Relaxed point defects in HfSn2O6 (P42/mnm)

Each is one defect in a periodic cell, named by the atoms that it adds and removes. Nearby atoms may have rearranged, and its site needn't be the most stable one. Unless it was free, the lattice is the bulk crystal's, which may come from another functional.

O in place of one Hf atom (Hf7O49Sn16, charge -2), loosely relaxed in r2SCAN:
72
Lattice="9.582 0 0 0 9.582 0 0 0 9.6275" pbc="T T T"
O 8.087 3.368 0.026
Hf 0.015 4.798 0.001
Hf 4.73 4.809 0.028
O 1.518 6.18 0
O 6.198 6.203 0.015
Hf 4.813 9.541 0.002
O 3.792 0.907 1.57
Sn 2.327 2.349 1.604
Sn 7.193 2.372 1.634
O 0.901 3.816 1.623
O 5.701 3.812 1.588
O 3.826 5.695 1.633
O 8.663 5.713 1.607
Sn 2.369 7.21 1.599
Sn 7.221 7.222 1.581
O 5.71 8.671 1.638
O 1.028 8.621 1.707
O 8.53 0.996 1.888
Sn 0.011 9.525 3.135
Sn 4.766 0.002 3.22
O 1.477 1.452 3.221
O 3.337 3.311 3.179
Sn 4.825 4.755 3.217
Sn 9.564 4.793 3.222
O 1.497 6.17 3.228
O 6.261 6.234 3.195
O 3.404 8.066 3.237
O 8.118 8.064 3.242
O 6.148 1.511 3.269
O 8.061 3.4 3.275
O 3.853 0.924 4.836
Hf 7.233 2.325 4.825
Hf 2.395 2.399 4.782
O 0.899 3.82 4.81
O 5.738 3.828 4.847
O 3.896 5.688 4.803
O 8.658 5.735 4.836
Hf 2.414 7.15 4.801
Hf 7.178 7.19 4.822
O 0.965 8.601 4.768
O 5.75 8.679 4.816
O 8.69 0.89 4.883
O 1.498 1.45 6.368
O 3.344 3.338 6.389
O 8.096 3.34 6.443
Sn -0.001 4.784 6.411
Sn 4.808 4.795 6.415
O 1.51 6.168 6.381
O 3.408 8.055 6.381
O 8.097 8.14 6.425
Sn 0.104 9.473 6.417
Sn 4.794 9.567 6.421
O 6.297 1.43 6.488
O 6.261 6.247 6.453
Sn 2.398 2.396 7.948
O 1.026 8.555 7.864
O 3.841 0.929 8.028
O 8.897 1.158 8.014
O 5.669 3.84 8.045
O 0.938 3.854 7.995
O 3.828 5.684 8.011
O 8.65 5.697 8.019
Sn 2.394 7.179 8.021
O 5.701 8.636 8.009
Sn 7.16 2.458 8.071
Sn 7.214 7.201 8.063
O 9.478 0.86 9.297
O 1.266 1.569 9.485
O 6.261 1.456 9.622
O 3.25 3.251 9.624
O 3.4 8.049 9.62
O 8.023 8.104 9.624

O in place of one Hf atom (Hf7O49Sn16, charge -4), loosely relaxed in r2SCAN:
72
Lattice="9.582 0 0 0 9.582 0 0 0 9.6275" pbc="T T T"
O 6.118 1.483 0.007
O 3.251 3.324 0.015
O 8.014 3.367 0.001
Hf 9.486 4.808 0.018
O 1.474 6.141 0.001
O 3.361 7.995 0.004
O 1.215 1.311 0.462
O 5.624 8.693 1.547
Sn 7.148 2.333 1.591
O 5.661 3.81 1.616
O 0.876 3.868 1.627
O 3.822 5.687 1.612
O 8.621 5.739 1.632
Sn 2.341 7.147 1.61
Sn 7.166 7.286 1.556
O 3.826 0.989 1.694
Sn 2.345 2.437 1.68
O 8.55 1.004 1.785
O 0.918 8.45 1.791
Sn 9.57 9.56 3.119
O 3.298 3.371 3.25
O 8.031 3.415 3.208
Sn 4.793 4.799 3.221
Sn 9.54 4.788 3.227
O 6.239 6.257 3.16
O 3.354 8.065 3.232
O 8.042 8.124 3.237
Sn 4.775 9.558 3.194
O 1.46 1.456 3.286
O 6.172 1.484 3.264
O 1.507 6.119 3.276
O 3.838 0.892 4.802
O 8.679 0.939 4.81
Hf 2.369 2.345 4.828
Hf 7.238 2.367 4.801
O 0.843 3.774 4.818
O 5.721 3.873 4.817
O 8.653 5.735 4.834
O 3.905 5.764 4.813
Hf 2.352 7.207 4.823
Hf 7.178 7.162 4.806
O 0.89 8.619 4.823
O 5.7 8.605 4.775
O 6.267 1.431 6.329
O 1.49 1.452 6.414
O 3.292 3.411 6.373
O 8.037 3.397 6.412
Sn 9.565 4.746 6.429
Sn 4.799 4.81 6.411
O 1.52 6.095 6.373
O 3.354 8.082 6.407
O 8.014 8.146 6.381
Sn 4.837 9.532 6.375
O 6.244 6.26 6.458
Sn 9.552 9.574 6.506
O 4.07 1.111 7.811
O 0.867 8.416 7.82
O 8.611 1.023 7.899
Sn 7.155 2.313 8.031
Sn 2.433 2.435 7.959
O 5.668 3.803 8.009
O 3.824 5.694 8.021
O 8.643 5.718 7.998
Sn 2.334 7.159 8.03
O 0.888 3.781 8.063
Sn 7.183 7.268 8.064
O 5.634 8.65 8.051
O 2.31 0.842 9.192
Hf 4.494 0.125 9.573
Hf 4.78 4.777 9.625
O 6.216 6.189 9.626
O 8.074 8.068 9.624

O in place of one Hf atom (Hf7O49Sn16, charge -1, atomic moments summing to 0.9 μB), loosely relaxed in r2SCAN:
72
Lattice="9.582 0 0 0 9.582 0 0 0 9.6275" pbc="T T T"
O 3.228 3.244 0.002
O 8.09 3.357 0.021
Hf 0.006 4.815 0.003
Hf 4.716 4.832 0.026
O 6.19 6.206 0.011
Hf 4.801 9.539 0.003
O 3.8 0.918 1.584
Sn 2.364 2.378 1.643
Sn 7.166 2.403 1.622
O 0.905 3.808 1.612
O 5.681 3.823 1.591
O 3.816 5.703 1.638
O 8.655 5.703 1.615
Sn 2.359 7.216 1.602
Sn 7.219 7.221 1.57
O 5.707 8.667 1.631
O 1.023 8.639 1.675
O 8.573 1.018 1.771
Sn 0.025 9.524 3.115
O 1.468 1.461 3.222
O 6.198 1.481 3.248
O 3.345 3.327 3.207
Sn 4.825 4.778 3.221
Sn 9.567 4.786 3.222
O 1.485 6.179 3.227
O 6.265 6.247 3.191
O 3.391 8.074 3.237
O 8.111 8.096 3.226
Sn 4.773 9.575 3.222
O 8.077 3.366 3.259
O 3.869 0.938 4.833
O 8.694 0.892 4.839
Hf 7.226 2.332 4.831
Hf 2.394 2.397 4.793
O 0.902 3.825 4.816
O 5.75 3.834 4.844
O 3.899 5.701 4.81
O 8.643 5.717 4.835
Hf 2.414 7.147 4.801
Hf 7.182 7.192 4.816
O 0.965 8.604 4.758
O 5.742 8.671 4.821
O 1.477 1.452 6.379
O 3.344 3.344 6.386
Sn 4.811 4.805 6.414
Sn 9.58 4.781 6.416
O 1.49 6.19 6.393
O 3.378 8.075 6.391
O 8.099 8.155 6.421
Sn 0.1 9.476 6.382
Sn 4.79 9.565 6.424
O 6.313 1.418 6.497
O 8.122 3.293 6.468
O 6.267 6.256 6.451
Sn 2.402 2.409 7.943
O 0.998 8.577 7.878
O 3.829 0.934 8.028
O 0.936 3.844 8.01
O 5.654 3.847 8.045
O 3.82 5.69 8.007
O 8.642 5.691 8.014
Sn 2.386 7.184 8.023
O 5.697 8.639 8.014
O 8.922 1.104 8.123
Sn 7.133 2.467 8.083
Sn 7.215 7.207 8.064
O 0.024 0.684 9.303
O 1.245 1.51 9.502
O 6.248 1.462 9.627
O 1.511 6.191 9.626
O 3.38 8.059 9.619
O 8.047 8.094 9.622

O in place of one Hf atom (Hf7O49Sn16, charge -3, atomic moments summing to 0.9 μB), loosely relaxed in r2SCAN:
72
Lattice="9.582 0 0 0 9.582 0 0 0 9.6275" pbc="T T T"
O 3.352 3.356 0.016
Hf 0.014 4.793 0.01
Hf 4.736 4.846 0.033
O 1.521 6.184 0.002
O 6.226 6.226 0.012
O 3.4 8.058 0.001
Hf 4.793 9.565 0.01
O 3.878 0.915 1.624
Sn 2.363 2.342 1.582
Sn 7.205 2.377 1.606
O 0.913 3.834 1.624
O 5.733 3.845 1.596
O 8.667 5.706 1.624
Sn 2.375 7.208 1.605
Sn 7.24 7.222 1.577
O 5.742 8.667 1.627
O 3.848 5.731 1.651
O 1.008 8.578 1.731
O 8.553 1.015 1.875
Sn 0.028 9.551 3.127
O 1.499 1.458 3.244
O 3.342 3.316 3.201
Sn 0.004 4.781 3.225
Sn 4.828 4.751 3.217
O 1.513 6.163 3.243
O 6.264 6.238 3.194
O 3.418 8.067 3.244
O 8.125 8.077 3.244
Sn 4.799 9.578 3.226
O 6.173 1.514 3.262
O 8.07 3.405 3.26
O 3.853 0.905 4.834
Hf 7.241 2.339 4.811
Hf 2.407 2.385 4.818
O 0.91 3.814 4.822
O 5.739 3.845 4.846
O 3.89 5.69 4.804
O 8.674 5.724 4.833
Hf 2.42 7.16 4.804
Hf 7.193 7.168 4.816
O 0.975 8.607 4.766
O 5.768 8.671 4.821
O 8.685 0.893 4.864
O 1.474 1.459 6.41
O 6.226 1.487 6.426
O 3.329 3.325 6.444
O 8.095 3.355 6.428
Sn 0.015 4.773 6.421
Sn 4.784 4.797 6.417
O 1.518 6.169 6.385
O 6.255 6.25 6.447
O 3.409 8.064 6.386
O 8.121 8.099 6.403
Sn 0.102 9.473 6.404
Sn 4.809 9.565 6.42
O 8.55 0.993 7.827
O 1.01 8.563 7.867
O 3.888 0.92 8.009
Sn 7.101 2.481 8.038
O 0.925 3.837 8.021
O 5.679 3.895 8.033
O 3.844 5.734 8.009
O 8.664 5.697 8.01
Sn 2.385 7.197 8.029
O 5.739 8.653 8.018
Sn 2.383 2.352 8.062
Sn 7.229 7.202 8.061
O 8.944 0.728 9.154
O 1.548 1.476 9.625
O 6.215 1.5 9.615
O 8.071 3.378 9.615
O 8.091 8.051 9.623

O in place of one Hf atom (Hf7O49Sn16, charge +1, atomic moments summing to 0.8 μB), loosely relaxed in r2SCAN:
72
Lattice="9.582 0 0 0 9.582 0 0 0 9.6275" pbc="T T T"
O 6.278 1.441 0.006
O 3.229 3.244 0.002
O 8.083 3.349 0.023
Hf 0.021 4.783 0
Hf 4.72 4.834 0.011
O 1.501 6.197 0.003
O 6.225 6.233 0.014
Hf 4.784 9.546 0.007
O 8.036 8.197 0.058
O 3.81 0.926 1.581
Sn 7.097 2.448 1.608
O 0.926 3.815 1.613
O 5.657 3.858 1.596
O 3.821 5.717 1.631
O 8.654 5.71 1.603
Sn 2.358 7.188 1.603
Sn 7.183 7.166 1.626
O 0.94 8.618 1.618
O 5.716 8.643 1.619
Sn 2.381 2.388 1.657
O 8.683 1.141 1.806
O 1.474 1.417 3.206
O 6.218 1.466 3.216
O 3.336 3.328 3.218
O 8.117 3.303 3.206
Sn 4.79 4.786 3.23
Sn 9.58 4.78 3.219
O 1.475 6.205 3.232
O 6.249 6.234 3.22
O 3.331 8.114 3.21
O 8.108 8.103 3.226
Sn 0.047 9.483 3.18
Sn 4.775 9.574 3.218
O 3.885 0.934 4.832
O 8.697 0.887 4.815
Hf 7.212 2.336 4.822
Hf 2.395 2.38 4.797
O 0.908 3.824 4.816
O 5.755 3.832 4.822
O 3.895 5.711 4.826
O 8.634 5.699 4.823
Hf 2.425 7.154 4.817
Hf 7.18 7.183 4.831
O 0.957 8.599 4.799
O 5.723 8.649 4.819
O 1.491 1.424 6.39
O 3.358 3.341 6.366
Sn 4.824 4.789 6.413
Sn 9.576 4.784 6.415
O 1.464 6.229 6.41
O 6.27 6.245 6.45
O 3.36 8.094 6.426
O 8.095 8.157 6.437
Sn 0.062 9.51 6.387
Sn 4.801 9.561 6.43
O 6.334 1.4 6.49
O 8.125 3.289 6.457
Sn 2.428 2.428 7.926
O 0.887 8.509 7.917
O 3.845 0.933 8.03
O 0.946 3.856 7.998
O 3.829 5.694 8.004
O 8.648 5.716 8.038
Sn 2.396 7.168 8.031
O 5.736 8.63 8.047
O 8.941 1.097 8.092
Sn 7.14 2.463 8.071
O 5.663 3.846 8.055
Sn 7.213 7.183 8.051
O 0.115 0.666 9.202
O 1.209 1.525 9.443
O 3.341 8.083 9.624

O in place of one Sn atom (Hf8O49Sn15, charge -2), loosely relaxed in r2SCAN:
72
Lattice="9.582 0 0 0 9.582 0 0 0 9.6275" pbc="T T T"
O 6.282 6.257 0.023
O 8.153 8.086 0.009
Hf 0.07 9.579 0.156
O 8.538 1.066 1.281
O 1.013 8.551 1.479
O 3.879 0.932 1.601
Sn 2.393 2.399 1.602
Sn 7.178 2.42 1.56
O 0.922 3.879 1.572
O 5.757 3.897 1.632
O 3.891 5.741 1.574
O 8.673 5.786 1.644
Sn 2.405 7.185 1.584
Sn 7.218 7.243 1.601
O 5.781 8.695 1.597
O 6.207 1.498 3.191
O 1.51 1.553 3.164
O 8.132 3.333 3.21
O 3.377 3.371 3.205
Sn 0.027 4.785 3.213
Sn 4.778 4.836 3.205
O 1.514 6.199 3.213
O 6.311 6.303 3.197
O 3.402 8.082 3.192
Sn 4.79 9.579 3.21
O 8.085 8.247 3.392
O 8.735 0.025 3.532
Hf 2.324 2.301 4.734
O 8.403 0.649 4.794
O 3.865 0.906 4.817
Hf 7.127 2.434 4.764
O 0.931 3.851 4.805
O 5.76 3.911 4.806
O 8.648 5.714 4.816
O 3.927 5.764 4.817
Hf 2.365 7.248 4.798
O 5.73 8.641 4.82
Hf 7.141 7.13 4.911
O 1.045 8.588 5.055
O 1.418 1.492 6.409
O 6.24 1.48 6.388
O 3.326 3.323 6.402
O 8.174 3.271 6.358
Sn 0.036 4.776 6.406
Sn 4.741 4.782 6.414
O 1.544 6.164 6.426
O 3.433 8.054 6.446
Sn 4.804 9.571 6.413
O 6.224 6.241 6.481
O 8.112 8.073 6.451
Sn 0.046 9.507 6.456
O 3.84 0.916 7.989
O 8.654 0.897 7.979
Sn 2.397 2.404 8.001
Sn 7.232 2.366 8.002
O 0.913 3.839 8.037
O 5.755 3.861 7.972
O 3.875 5.707 8.047
O 8.662 5.733 7.983
Sn 2.413 7.184 8.023
O 5.78 8.687 8.034
Sn 7.2 7.193 8.061
O 0.965 8.622 8.059
Hf 4.778 0.03 9.615
O 1.527 1.476 9.596
O 6.147 1.571 9.566
O 3.359 3.322 9.622
O 8.039 3.452 9.568
Hf 4.838 4.76 9.608
Hf 9.577 4.823 9.621
O 1.521 6.186 9.592
O 3.418 8.076 9.599

O in place of one Sn atom (Hf8O49Sn15, charge -4), loosely relaxed in r2SCAN:
72
Lattice="9.582 0 0 0 9.582 0 0 0 9.6275" pbc="T T T"
Hf 4.783 0.001 0.007
O 3.322 3.335 0.031
Hf 4.783 4.788 0.016
Hf 9.567 4.795 0.014
O 6.231 6.262 0.026
Hf 9.569 0.008 0.2
O 8.539 1.049 1.426
O 1.632 9.18 1.361
O 3.86 0.958 1.595
Sn 2.338 2.381 1.623
Sn 7.162 2.414 1.604
O 0.924 3.911 1.613
O 5.718 3.863 1.622
O 3.853 5.703 1.627
O 8.633 5.731 1.613
Sn 2.415 7.163 1.607
Sn 7.17 7.211 1.633
O 5.679 8.663 1.617
O 0.527 8.162 1.684
Sn 4.768 0.015 3.223
O 6.197 1.491 3.223
O 1.455 1.607 3.215
O 3.347 3.352 3.226
O 8.092 3.376 3.221
Sn 9.57 4.803 3.23
O 1.517 6.178 3.237
O 6.2 6.223 3.229
O 3.365 8.082 3.216
O 7.97 8.087 3.214
Sn 4.775 4.784 3.272
O 3.803 0.905 4.823
Hf 2.278 2.334 4.778
Hf 7.239 2.342 4.82
O 8.658 5.761 4.826
Hf 2.33 7.245 4.827
Hf 7.232 7.287 4.784
O 5.7 8.696 4.841
O 0.88 3.873 4.851
O 5.725 3.856 4.853
O 3.848 5.727 4.863
O 8.552 1.009 5.108
O 1.01 8.587 5.08
Sn 4.756 0.028 6.432
O 3.331 3.332 6.438
Sn 4.79 4.786 6.426
Sn 9.549 4.826 6.433
O 1.454 1.495 6.469
O 6.147 1.528 6.458
O 8.06 3.416 6.463
O 1.488 6.199 6.459
O 6.231 6.256 6.451
O 3.401 8.076 6.46
O 8.097 8.106 6.465
Sn 9.58 9.579 6.46
Sn 2.383 2.441 8.03
Sn 7.197 2.377 8.036
O 0.908 3.896 8.023
O 3.838 5.697 8.042
Sn 2.386 7.197 8.033
Sn 7.154 7.197 8.037
O 5.731 8.698 8.021
O 3.786 0.909 8.055
O 8.634 0.92 8.088
O 5.719 3.86 8.055
O 8.651 5.774 8.05
O 0.94 8.648 8.097
O 6.162 1.523 9.609
O 1.377 1.628 9.587
O 8.049 3.422 9.609
O 1.506 6.21 9.626
O 3.473 7.982 9.603
O 8.03 8.134 9.624

O in place of one Sn atom (Hf8O49Sn15, charge -1, atomic moments summing to 0.9 μB), loosely relaxed in r2SCAN:
72
Lattice="9.582 0 0 0 9.582 0 0 0 9.6275" pbc="T T T"
O 8.13 8.105 0.013
Hf 0.061 9.579 0.173
O 8.518 1.005 1.436
O 1.007 8.547 1.467
O 3.885 0.935 1.591
Sn 2.393 2.398 1.607
Sn 7.164 2.432 1.567
O 0.93 3.888 1.583
O 5.755 3.91 1.626
O 3.897 5.745 1.577
O 8.669 5.788 1.629
Sn 2.414 7.181 1.587
Sn 7.181 7.194 1.559
O 5.787 8.684 1.607
Sn 4.783 0.002 3.207
O 1.505 1.544 3.162
O 6.21 1.498 3.195
O 8.126 3.345 3.204
O 3.376 3.368 3.21
Sn 0.028 4.795 3.21
Sn 4.766 4.839 3.202
O 1.503 6.223 3.216
O 6.323 6.32 3.194
O 3.388 8.094 3.192
O 8.103 8.309 3.381
O 8.842 9.537 3.526
O 8.444 0.645 4.701
Hf 2.315 2.302 4.733
O 3.865 0.911 4.817
Hf 7.113 2.467 4.757
O 0.927 3.86 4.804
O 5.76 3.927 4.801
O 8.644 5.738 4.806
O 3.932 5.778 4.817
Hf 2.366 7.257 4.802
O 5.731 8.641 4.813
Hf 7.107 7.115 4.929
O 1.02 8.619 5.025
O 1.408 1.485 6.414
O 6.269 1.465 6.37
O 3.322 3.312 6.4
O 8.175 3.274 6.354
Sn 0.033 4.789 6.401
Sn 4.729 4.773 6.416
O 1.527 6.195 6.423
O 3.41 8.076 6.446
O 8.115 8.09 6.431
Sn 4.801 9.58 6.411
O 6.226 6.23 6.484
Sn 0.068 9.491 6.496
O 3.847 0.924 7.999
O 8.654 0.89 7.995
Sn 2.39 2.398 8.006
Sn 7.232 2.367 7.994
O 0.921 3.849 8.023
O 5.752 3.846 7.976
O 3.869 5.703 8.035
O 8.658 5.734 7.992
Sn 2.419 7.181 8.031
O 5.776 8.682 8.02
Sn 7.208 7.202 8.051
O 0.963 8.612 8.091
Hf 4.789 0.021 9.615
O 1.485 1.492 9.606
O 6.189 1.543 9.576
O 3.35 3.316 9.623
O 8.087 3.39 9.584
Hf 0.016 4.812 9.618
Hf 4.816 4.754 9.599
O 1.532 6.183 9.601
O 6.269 6.245 9.616
O 3.421 8.074 9.606

O in place of one Sn atom (Hf8O49Sn15, charge -3, atomic moments summing to 0.9 μB), loosely relaxed in r2SCAN:
72
Lattice="9.582 0 0 0 9.582 0 0 0 9.6275" pbc="T T T"
O 3.338 3.315 0.003
Hf 0.006 9.571 0.237
O 8.53 1.023 1.469
O 1.046 8.54 1.454
O 3.855 0.902 1.55
Sn 2.384 2.364 1.607
Sn 7.159 2.411 1.551
O 0.933 3.848 1.583
O 5.739 3.876 1.579
O 3.868 5.71 1.571
O 8.651 5.678 1.563
Sn 2.42 7.161 1.579
Sn 7.196 7.166 1.579
O 5.738 8.653 1.583
O 8.08 7.965 3.15
O 1.542 1.517 3.191
O 6.083 1.578 3.152
O 3.366 3.345 3.197
O 8.087 3.379 3.188
Sn 0.014 4.786 3.191
Sn 4.763 4.802 3.214
O 1.5 6.195 3.195
O 6.218 6.201 3.186
O 3.383 8.078 3.196
Sn 4.778 9.577 3.181
O 8.413 0.707 3.988
Hf 7.138 2.427 4.734
Hf 7.275 7.237 4.726
O 3.859 0.888 4.808
Hf 2.328 2.299 4.754
O 0.906 3.824 4.805
O 5.726 3.86 4.807
O 3.861 5.719 4.824
O 8.691 5.718 4.804
Hf 2.337 7.238 4.792
O 5.773 8.689 4.773
O 0.998 8.582 5.034
O 8.865 1.257 5.16
O 6.274 1.439 6.358
O 3.352 3.326 6.411
O 8.056 3.409 6.4
Sn 0.01 4.778 6.403
Sn 4.792 4.794 6.4
O 1.511 6.178 6.43
O 6.266 6.238 6.403
O 3.404 8.065 6.428
O 8.128 8.146 6.399
Sn 4.807 9.557 6.389
O 1.525 1.426 6.461
Sn 0.141 9.465 6.56
O 3.875 0.91 7.996
O 8.692 0.909 8.016
Sn 2.43 2.393 8.012
Sn 7.232 2.355 7.976
O 0.92 3.81 7.995
O 5.728 3.82 7.997
O 3.879 5.699 8.017
O 8.689 5.751 8.003
Sn 2.427 7.15 8.018
Sn 7.202 7.181 7.985
O 5.765 8.656 7.987
O 0.991 8.579 8.142
O 1.483 1.479 9.604
O 6.198 1.503 9.552
O 8.076 3.38 9.56
Hf 0.019 4.77 9.603
Hf 4.816 4.763 9.599
O 1.548 6.14 9.593
O 6.261 6.244 9.596
O 3.44 8.03 9.587
O 8.1 8.096 9.592
Hf 4.808 9.56 9.601

O in place of one Sn atom (Hf8O49Sn15, charge +1, atomic moments summing to 0.7 μB), loosely relaxed in r2SCAN:
72
Lattice="9.582 0 0 0 9.582 0 0 0 9.6275" pbc="T T T"
O 1.485 1.498 0
O 8.133 8.107 0.016
Hf 0.054 9.58 0.231
O 8.533 1.007 1.491
Sn 7.162 7.167 1.526
O 1.027 8.597 1.548
O 3.844 0.914 1.602
Sn 2.44 2.434 1.563
Sn 7.162 2.414 1.561
O 0.925 3.849 1.607
O 5.74 3.895 1.595
O 3.876 5.738 1.592
O 8.66 5.78 1.611
Sn 2.399 7.202 1.574
O 5.786 8.671 1.599
O 1.42 1.514 3.15
O 6.211 1.477 3.199
O 3.351 3.346 3.208
O 8.105 3.348 3.203
Sn 4.803 4.811 3.17
Sn 9.57 4.8 3.194
O 1.462 6.239 3.222
O 6.33 6.323 3.186
O 3.4 8.064 3.198
Sn 4.795 9.56 3.196
O 8.136 8.385 3.44
O 8.91 9.486 3.601
O 8.521 0.648 4.722
O 3.838 0.922 4.78
Hf 2.408 2.392 4.829
Hf 7.119 2.447 4.757
O 0.923 3.829 4.767
O 5.751 3.904 4.789
O 3.947 5.727 4.808
O 8.646 5.741 4.801
Hf 2.455 7.108 4.766
O 5.704 8.628 4.822
Hf 7.101 7.116 4.92
O 1.196 8.759 5.048
Sn 4.788 0.01 6.405
O 1.414 1.492 6.409
O 6.258 1.462 6.37
O 3.335 3.316 6.404
O 8.169 3.262 6.355
Sn 0.008 4.775 6.398
Sn 4.781 4.762 6.427
O 1.501 6.193 6.387
O 3.296 8.14 6.389
O 8.156 8.1 6.404
O 6.245 6.235 6.472
Sn 0.038 9.546 6.56
O 3.836 0.927 7.995
Sn 2.379 2.39 8.023
Sn 7.213 2.371 8.003
O 0.93 3.848 8.007
O 5.747 3.849 7.988
O 3.859 5.724 7.988
O 8.66 5.731 7.991
Sn 2.376 7.175 8.023
Sn 7.23 7.22 8.039
O 5.751 8.663 7.994
O 8.646 0.911 8.052
O 0.953 8.624 8.095
Hf 4.786 0.004 9.603
O 6.18 1.525 9.58
O 3.352 3.337 9.594
O 8.079 3.387 9.588
Hf 0.009 4.791 9.606
Hf 4.797 4.798 9.585
O 1.511 6.188 9.609
O 6.257 6.256 9.582
O 3.408 8.064 9.585

Hf in place of one O atom (Hf9O47Sn16, charge +2), loosely relaxed in r2SCAN:
72
Lattice="9.582 0 0 0 9.582 0 0 0 9.6275" pbc="T T T"
O 8.008 8.264 0.003
O 3.263 3.359 0.077
O 0.919 8.41 1.297
Sn 6.998 2.402 1.514
O 8.62 5.83 1.488
Sn 2.468 7.13 1.527
O 4.005 0.922 1.559
O 8.702 1.197 1.586
O 5.7 3.907 1.588
Sn 7.149 7.216 1.565
O 5.691 8.604 1.633
Sn 2.518 2.291 1.688
O 3.934 5.776 1.66
O 0.631 3.798 1.778
Hf 0.07 2.124 3.146
O 6.241 1.455 3.187
O 8.018 3.393 3.22
Sn 4.896 4.861 3.233
Sn 9.441 5.102 3.171
O 6.349 6.256 3.233
O 1.409 6.392 3.195
O 8.212 8.021 3.195
O 3.2 8.196 3.2
Sn 0.416 9.023 3.194
Sn 4.774 9.557 3.194
O 3.481 3.426 3.268
O 0.846 3.646 4.582
O 3.87 0.966 4.789
O 8.755 1.228 4.815
O 3.94 5.751 4.837
O 5.685 8.653 4.794
Hf 7.012 2.363 4.874
Hf 2.698 2.602 4.922
O 5.699 3.878 4.874
O 8.675 5.758 4.884
Hf 2.47 7.127 4.879
Hf 7.215 7.287 4.85
O 0.896 8.411 5.083
O 1.566 1.503 6.34
Sn 0.042 0.098 6.405
O 6.208 1.43 6.445
O 8.032 3.388 6.4
Sn 9.562 4.723 6.415
O 1.54 6.056 6.397
O 6.34 6.279 6.422
O 3.314 8.106 6.44
O 8.091 8.261 6.412
Sn 4.75 9.552 6.422
O 3.379 3.436 6.536
Sn 4.877 4.886 6.473
O 3.86 0.931 8.024
O 8.689 1.021 7.972
Sn 7.178 2.418 8.016
O 0.873 3.761 7.996
O 3.875 5.779 8.012
O 8.714 5.768 8.035
Sn 2.319 7.15 8.021
Sn 7.246 7.225 8.029
O 0.888 8.631 8.019
O 5.724 8.616 7.964
Sn 2.398 2.371 8.075
O 5.706 3.857 8.058
Hf 9.557 0.054 9.595
O 1.477 1.434 9.608
O 6.26 1.406 9.555
O 8.038 3.368 9.617
Hf 9.58 4.722 9.61
Hf 4.745 4.838 9.612
O 1.58 6.058 9.619
O 6.243 6.282 9.592
O 3.348 8.071 9.569
Hf 4.816 9.495 9.57

Hf in place of one O atom (Hf9O47Sn16, charge +4), loosely relaxed in r2SCAN:
72
Lattice="9.582 0 0 0 9.582 0 0 0 9.6275" pbc="T T T"
O 1.514 6.159 0.036
O 8.051 8.219 0.032
O 3.227 3.342 0.09
O 8.137 3.256 0.053
O 8.568 5.814 1.431
Sn 6.989 2.383 1.533
Sn 7.048 7.142 1.524
O 0.978 8.605 1.483
O 4.054 0.93 1.566
O 5.662 3.862 1.588
O 3.917 5.777 1.636
Sn 2.487 7.195 1.556
O 5.695 8.599 1.618
Sn 2.519 2.207 1.67
O 8.859 1.079 1.821
O 0.673 3.882 1.839
Sn 9.399 5.315 3.146
O 6.311 1.405 3.19
Hf 0.075 2.466 3.201
O 3.386 3.385 3.235
O 7.952 3.466 3.221
Sn 4.817 4.826 3.217
O 6.312 6.194 3.228
O 1.439 6.43 3.198
O 8.127 7.92 3.179
O 3.309 8.164 3.203
Sn 0.064 9.141 3.156
Sn 4.81 9.544 3.199
O 8.872 1.1 4.586
O 0.866 3.679 4.647
O 3.937 0.98 4.797
O 3.922 5.742 4.847
O 5.688 8.641 4.816
O 0.986 8.653 4.84
Hf 6.965 2.361 4.889
O 5.602 3.789 4.87
O 8.643 5.756 4.898
Hf 2.501 7.181 4.856
Hf 7.109 7.209 4.882
Hf 2.74 2.563 4.955
O 1.569 1.495 6.345
O 8.095 3.309 6.346
Sn 0.08 0.07 6.384
Sn 0.001 4.732 6.399
O 1.474 6.174 6.365
O 3.286 8.145 6.448
O 8.148 8.216 6.354
Sn 4.764 9.55 6.441
O 6.265 1.39 6.456
Sn 4.848 4.858 6.49
O 6.321 6.234 6.452
O 3.371 3.424 6.562
O 8.711 0.999 7.941
O 3.888 0.951 8.037
Sn 7.214 2.412 8.025
O 0.901 3.793 7.982
O 3.834 5.745 8.022
O 8.691 5.716 8.03
Sn 2.333 7.146 8.024
Sn 7.275 7.216 8.026
O 0.894 8.627 8.022
O 5.749 8.596 7.964
Sn 2.393 2.363 8.082
O 5.729 3.827 8.065
O 6.214 6.253 9.54
Hf 9.564 0.036 9.551
O 6.359 1.339 9.574
O 1.444 1.449 9.614
Hf 0.028 4.731 9.586
Hf 4.719 4.8 9.614
O 3.319 8.113 9.571
Hf 4.832 9.49 9.559
